Relaxed point defects in Hf2S3 (C2/m)

Each is one defect in a periodic cell, named by the atoms that it adds and removes. Nearby atoms may have rearranged, and its site needn't be the most stable one. Unless it was free, the lattice is the bulk crystal's, which may come from another functional.

One Hf vacancy (Hf19S30), relaxed in r2SCAN:
49
Lattice="8.2789 0 -5.9184 7.2429 -5.3703 5.9399 14.4858 -21.4813 11.8798" pbc="T T T"
S 9.295 -1.787 -4.401
S 8.228 -3.551 -1.464
S 5.192 -1.787 -1.509
S 11.366 -5.37 -1.425
Hf 9.127 -5.37 -0.031
Hf 15.467 -5.37 0.031
Hf 6.142 -3.628 0.04
Hf 3.104 -1.947 0.004
Hf 12.345 -7.219 0.072
S 16.551 -10.741 1.485
S 13.502 -8.921 1.494
S 10.276 -7.151 1.542
S 7.276 -5.37 1.563
S 4.07 -3.548 1.579
Hf 5.154 -5.37 2.795
Hf 11.385 -5.37 2.923
S 18.697 -14.33 4.428
S 9.381 -8.919 4.37
S 6.18 -7.151 4.446
S 15.471 -12.56 4.476
S 12.422 -10.741 4.485
Hf 16.628 -14.262 5.898
Hf 10.347 -10.741 5.944
Hf 7.31 -8.998 5.909
Hf 19.846 -16.111 6.001
Hf 13.385 -12.483 5.98
S 20.745 -17.93 7.434
S 17.608 -16.111 7.395
S 14.515 -14.33 7.443
S 20.709 -21.481 7.468
S 23.781 -19.694 7.479
S 11.313 -12.563 7.519
Hf 24.832 -21.481 8.987
Hf 15.54 -16.111 9.093
S 16.624 -17.933 10.31
S 13.418 -16.111 10.326
S 25.94 -23.262 10.368
S 22.751 -21.481 10.382
S 19.678 -19.694 10.371
S 16.563 -21.481 10.461
Hf 23.871 -23.33 11.838
Hf 14.553 -17.854 11.849
Hf 20.749 -21.481 11.879
Hf 17.59 -19.535 11.884
Hf 26.831 -25.002 11.952
S 18.618 -21.481 13.307
S 24.762 -25.071 13.422
S 21.758 -23.262 13.383
S 20.666 -25.071 16.326

One S vacancy (Hf20S29), relaxed in r2SCAN:
49
Lattice="8.2789 0 -5.9184 7.2429 -5.3703 5.9399 14.4858 -21.4813 11.8798" pbc="T T T"
S 9.37 -1.785 -4.427
S 5.26 -1.772 -1.565
S 8.283 -3.583 -1.512
S 11.396 -5.405 -1.436
Hf 9.216 -5.471 -0.068
Hf 3.197 -1.842 -0.067
Hf 12.441 -7.315 0.038
Hf 6.17 -3.444 -0.005
Hf 15.462 -8.986 0.118
S 13.45 -5.368 1.423
S 10.34 -7.144 1.516
S 7.249 -5.333 1.468
S 4.121 -3.546 1.539
S 16.601 -10.769 1.611
S 13.388 -8.943 1.605
Hf 14.449 -10.724 2.867
Hf 5.167 -5.37 2.881
S 18.637 -14.272 4.416
S 6.235 -7.163 4.449
S 9.312 -5.363 4.418
S 12.416 -10.725 4.523
S 9.261 -8.956 4.454
Hf 13.567 -12.603 5.894
Hf 22.707 -17.887 6.043
Hf 19.616 -16.121 5.961
Hf 16.547 -14.352 5.958
Hf 10.291 -10.748 6
S 11.456 -12.565 7.422
S 23.874 -19.681 7.455
S 20.635 -17.936 7.549
S 17.612 -16.101 7.458
S 14.478 -14.248 7.518
Hf 15.505 -16.079 8.764
Hf 18.652 -21.449 9.042
Hf 24.866 -21.48 9.105
S 25.917 -23.315 10.327
S 22.739 -21.451 10.328
S 19.781 -19.636 10.297
S 16.507 -17.885 10.377
S 13.455 -16.114 10.41
Hf 23.818 -23.256 11.838
Hf 14.596 -21.467 11.848
Hf 17.688 -19.618 11.798
Hf 26.894 -24.914 11.901
Hf 20.842 -21.445 11.882
S 24.765 -25.13 13.334
S 18.634 -21.467 13.302
S 21.733 -23.303 13.423
S 20.711 -25.056 16.321
